Relaxed structures: SrPt4B

One point defect at a time was put into SrPt4B: Pt vacancy (6-fold site); Pt vacancy (13-fold site). The perfect cell has 36 atoms. Its lattice was held, and the atoms relaxed.

SrPt4B (P6/mmm), relaxed in r2SCAN+SOC:
{"group": "P6/mmm", "cell": {"a": 5.55, "c": 7.505}, "sites": [["B", "2d", "1/3", "2/3", 0.5], ["Pt", "2c", "1/3", "2/3", 0], ["Pt", "6i", 0, 0.5, 0.3016], ["Sr", "1a", 0, 0, 0], ["Sr", "1b", 0, 0, 0.5]]}

A neutral Pt vacancy (6-fold site) in SrPt4B (P6/mmm), 36-atom cell, relaxed in r2SCAN:
{"group": "R32", "cell": {"a": 9.618, "c": 22.549}, "sites": [["B", "3a", 0, 0, 0], ["B", "6c", 0, 0, 0.3358], ["B", "9d", 0, 0.3363, 0], ["Pt", "6c", 0, 0, 0.1658], ["Pt", "9e", 0, 0.3351, 0.5], ["Pt", "18f", 0.0005, 0.1678, 0.9342], ["Pt", "18f", 0.0009, 0.1659, 0.2664], ["Pt", "18f", 0.0014, 0.169, 0.4], ["Sr", "9d", 0, 0.6666, 0], ["Sr", "9e", 0, 0.678, 0.5]]}

A neutral Pt vacancy (6-fold site) in SrPt4B (P6/mmm), 36-atom cell, relaxed in PBEsol:
{"group": "R32", "cell": {"a": 9.545, "c": 22.451}, "sites": [["B", "3a", 0, 0, 0], ["B", "6c", 0, 0, 0.3363], ["B", "9d", 0, 0.337, 0], ["Pt", "6c", 0, 0, 0.1658], ["Pt", "9e", 0, 0.3402, 0.5], ["Pt", "18f", 0.0006, 0.168, 0.9342], ["Pt", "18f", 0.0009, 0.1658, 0.2663], ["Pt", "18f", 0.0014, 0.1689, 0.4008], ["Sr", "9d", 0, 0.6663, 0], ["Sr", "9e", 0, 0.6804, 0.5]]}

A neutral Pt vacancy (6-fold site) in SrPt4B (P6/mmm), 36-atom cell, relaxed in r2SCAN+SOC:
{"group": "R32", "cell": {"a": 9.613, "c": 22.514}, "sites": [["B", "3a", 0, 0, 0], ["B", "6c", 0, 0, 0.3362], ["B", "9d", 0, 0.3364, 0], ["Pt", "6c", 0, 0, 0.1658], ["Pt", "9e", 0, 0.3373, 0.5], ["Pt", "18f", 0.0005, 0.1679, 0.9342], ["Pt", "18f", 0.0008, 0.1658, 0.2663], ["Pt", "18f", 0.0013, 0.169, 0.4003], ["Sr", "9d", 0, 0.6665, 0], ["Sr", "9e", 0, 0.68, 0.5]]}

A neutral Pt vacancy (13-fold site) in SrPt4B (P6/mmm), 36-atom cell, relaxed in r2SCAN:
35
Lattice="5.5527 0 7.5165 -2.7764 4.8088 7.5165 -2.7764 -4.8088 7.5165" pbc="T T T"
Sr 0.066 0 3.683
Pt -1.385 -2.409 5.21
Pt 2.779 0 5.213
Pt -1.385 2.409 5.21
Pt -2.724 -1.755 7.529
Sr -0.009 0 7.466
Pt -2.724 1.755 7.529
Pt 0.007 -3.036 7.557
Pt 0.007 3.036 7.557
Pt -2.85 0 9.707
Pt 2.843 0 9.718
Pt -1.35 -2.41 9.842
Pt 1.343 -2.416 9.843
Pt -1.35 2.41 9.842
Pt 1.343 2.416 9.843
B 0.003 -3.195 11.311
B 2.788 -1.555 11.276
B -2.792 -1.524 11.274
Sr -0.003 0 11.269
B -2.792 1.524 11.274
B 2.788 1.555 11.276
B 0.003 3.195 11.311
Pt -1.404 -2.399 12.742
Pt -1.404 2.399 12.742
Pt 1.405 -2.402 12.765
Pt 2.795 0 12.807
Pt 1.405 2.402 12.765
Pt -2.793 0 12.861
Pt -0.053 -3.076 15.033
Sr 0.024 0 15.001
Pt -0.053 3.076 15.033
Pt 1.386 -2.402 17.317
Pt 1.386 2.402 17.317
Sr -0.06 0 18.733
Sr -0.015 0 22.496

A neutral Pt vacancy (13-fold site) in SrPt4B (P6/mmm), 36-atom cell, relaxed in PBEsol:
35
Lattice="5.5111 0 7.4838 -2.7555 4.7727 7.4838 -2.7555 -4.7727 7.4838" pbc="T T T"
Sr 0.059 0 3.674
Pt -1.375 -2.391 5.192
Pt 2.758 0 5.211
Pt -1.375 2.391 5.192
Sr -0.008 0 7.438
Pt 0.005 -3.021 7.525
Pt -2.705 -1.744 7.494
Pt -2.705 1.744 7.494
Pt 0.005 3.021 7.525
Pt -2.822 0 9.65
Pt 2.815 0 9.666
Pt -1.342 -2.393 9.794
Pt 1.336 -2.399 9.793
Pt -1.342 2.393 9.794
Pt 1.336 2.399 9.793
B -2.768 -1.503 11.225
B 2.764 -1.537 11.226
Sr -0.004 0 11.221
B -2.768 1.503 11.225
B 2.764 1.537 11.226
B 0.003 -3.188 11.255
B 0.003 3.188 11.255
Pt -1.392 -2.382 12.688
Pt 1.392 -2.385 12.71
Pt -1.392 2.382 12.688
Pt 1.392 2.385 12.71
Pt -2.77 0 12.819
Pt 2.773 0 12.765
Sr 0.027 0 14.935
Pt -0.051 -3.052 14.967
Pt -0.051 3.052 14.967
Pt 1.377 -2.385 17.238
Pt 1.377 2.385 17.238
Sr -0.054 0 18.654
Sr -0.019 0 22.399

A neutral Pt vacancy (13-fold site) in SrPt4B (P6/mmm), 36-atom cell, relaxed in r2SCAN+SOC:
35
Lattice="5.55 0 7.5048 -2.775 4.8064 7.5048 -2.775 -4.8064 7.5048" pbc="T T T"
Sr 0.069 0 3.676
Pt -1.385 -2.408 5.205
Pt 2.777 0 5.212
Pt -1.385 2.408 5.205
Pt 0.004 -3.051 7.548
Pt -2.72 -1.741 7.516
Sr -0.006 0 7.457
Pt -2.72 1.741 7.516
Pt 0.004 3.051 7.548
Pt -2.847 0 9.694
Pt 2.841 0 9.702
Pt -1.348 -2.405 9.823
Pt 1.343 -2.411 9.823
Pt -1.348 2.405 9.823
Pt 1.343 2.411 9.823
B 0.003 -3.197 11.292
B 2.785 -1.558 11.257
B -2.79 -1.528 11.257
Sr -0.003 0 11.254
B -2.79 1.528 11.257
B 2.785 1.558 11.257
B 0.003 3.197 11.292
Pt -1.404 -2.398 12.726
Pt 1.403 -2.401 12.748
Pt -1.404 2.398 12.726
Pt 1.403 2.401 12.748
Pt -2.793 0 12.842
Pt 2.795 0 12.786
Pt -0.054 -3.081 15.01
Sr 0.025 0 14.979
Pt -0.054 3.081 15.01
Pt 1.386 -2.401 17.284
Pt 1.386 2.401 17.284
Sr -0.063 0 18.701
Sr -0.019 0 22.46
